Relaxed structures: Ta2Fe3Sn

In Ta2Fe3Sn, one Sn atom in 6 was replaced by Ga or In. All runs used one cell of 36 atoms, in which the atoms and the lattice relaxed.

Ta2Fe3Sn (P63/mmc), spin-polarized, relaxed in r2SCAN:
{"group": "P6_3/mmc", "cell": {"a": 4.961, "c": 8.362}, "sites": [["Fe", "6h", 0.1763, 0.3525, 0.25], ["Sn", "2a", 0, 0, 0], ["Ta", "4f", "1/3", "2/3", 0.5694]]}

Ta2Fe3Sn (P63/mmc), spin-polarized, relaxed in PBEsol:
{"group": "P6_3/mmc", "cell": {"a": 4.928, "c": 8.102}, "sites": [["Fe", "6h", 0.1796, 0.3593, 0.25], ["Sn", "2a", 0, 0, 0], ["Ta", "4f", "1/3", "2/3", 0.57]]}

Ga substituting for Sn in Ta2Fe3Sn (P63/mmc), 1 in 6, spin-polarized, relaxed in r2SCAN:
{"group": "P-31m", "cell": {"a": 8.563, "c": 8.29}, "sites": [["Fe", "6k", 0, 0.1722, 0.2427], ["Fe", "12l", 0.1565, 0.4881, 0.2492], ["Ga", "1a", 0, 0, 0], ["Sn", "1b", 0, 0, 0.5], ["Sn", "2c", "1/3", "2/3", 0], ["Sn", "2d", "1/3", "2/3", 0.5], ["Ta", "6k", 0, 0.3273, 0.9307], ["Ta", "6k", 0, 0.3331, 0.5678]]}

Ga substituting for Sn in Ta2Fe3Sn (P63/mmc), 1 in 6, spin-polarized, relaxed in PBEsol:
{"group": "P-31m", "cell": {"a": 8.502, "c": 8.064}, "sites": [["Fe", "6k", 0, 0.1742, 0.242], ["Fe", "12l", 0.1534, 0.4851, 0.2497], ["Ga", "1a", 0, 0, 0], ["Sn", "1b", 0, 0, 0.5], ["Sn", "2c", "1/3", "2/3", 0], ["Sn", "2d", "1/3", "2/3", 0.5], ["Ta", "6k", 0, 0.3271, 0.9316], ["Ta", "6k", 0, 0.3335, 0.5692]]}

In substituting for Sn in Ta2Fe3Sn (P63/mmc), 1 in 6, spin-polarized, relaxed in r2SCAN:
{"group": "P-31m", "cell": {"a": 8.592, "c": 8.348}, "sites": [["Fe", "6k", 0, 0.1761, 0.2499], ["Fe", "12l", 0.1569, 0.4899, 0.2498], ["In", "1a", 0, 0, 0], ["Sn", "1b", 0, 0, 0.5], ["Sn", "2c", "1/3", "2/3", 0], ["Sn", "2d", "1/3", "2/3", 0.5], ["Ta", "6k", 0, 0.3333, 0.9298], ["Ta", "6k", 0, 0.3333, 0.5685]]}

In substituting for Sn in Ta2Fe3Sn (P63/mmc), 1 in 6, spin-polarized, relaxed in PBEsol:
{"group": "P-31m", "cell": {"a": 8.534, "c": 8.105}, "sites": [["Fe", "6k", 0, 0.1795, 0.2502], ["Fe", "12l", 0.1538, 0.487, 0.2498], ["In", "1a", 0, 0, 0], ["Sn", "1b", 0, 0, 0.5], ["Sn", "2c", "1/3", "2/3", 0], ["Sn", "2d", "1/3", "2/3", 0.5], ["Ta", "6k", 0, 0.3329, 0.9297], ["Ta", "6k", 0, 0.3334, 0.569]]}
